Cubic BaNbF6 from first principles

BaNbF6 was built from PbNbF6 (Fm-3m; itself a constructed crystal) by replacing Pb by Sr, then replacing Sr by Ba.

We optimised the atoms and lattice with plane-wave r2SCAN in VASP, keeping the symmetry. For comparison we relaxed it with PBEsol (VASP), the machine-learned potential PET-MAD-S 1.6 and SOGGA (VASP).

Computing times, on virtual CPUs of a shared Intel Xeon server
Method | k-points | One run
r2SCAN (VASP) | 7×7×7 | not given
r2SCAN (GPAW) | 7×7×7 | 6.6 min on 8 CPUs
PBEsol (VASP) | 7×7×7 | not given
SOGGA (VASP) | 7×7×7 | not given
rSCAN (VASP) | 7×7×7 | not given
PET-MAD-S 1.6 | n/a | under 1 s on 1 CPU
One run is the wall time to compute the 8-atom cell from scratch, at fixed geometry with those k-points, plus any analysis of its bands, orbitals and charges, which differs between methods.

SOGGA is a GGA for solids, which keeps the gradient expansion to second order. The density of states is a broadened average over interpolated bands, and can be 20% or more from the value at the Fermi level itself. A review of the runs doubts the density of states, as the average over energy may be far from the value at the Fermi level itself, and can even change the other way.

Method | Formation energy (eV/atom) | Volume per atom (Å³) | Bulk modulus (GPa) | Density of states at E_F (states/eV per atom)
r2SCAN | −3.566 | 23.84 | n/a | 1.84
PBEsol | −3.336 | 23.34 | n/a | 1.77
PET-MAD-S 1.6 | −3.567 | 24.30 | 43 | n/a
SOGGA | −3.283 | 23.26 | n/a | 1.75

It has no band gap in r2SCAN, and the states at the Fermi level are mainly Nb d. The hybrid HSE06 in the program VASP has no result, as it failed a test of convergence. PBEsol+DMFT in the program w2dynamics has no result, as its self-consistent loop didn't settle.

At 0 K, PET-MAD-S 1.6 finds it unstable, with imaginary vibration at the zone centre (down to 44i cm⁻¹).

Cubic, Fm-3m (No. 225), with a = 9.137 Å
F 24e (0, 0, 0.283)
Nb 4b (0, 0, 1/2)
Ba 4a (0, 0, 0)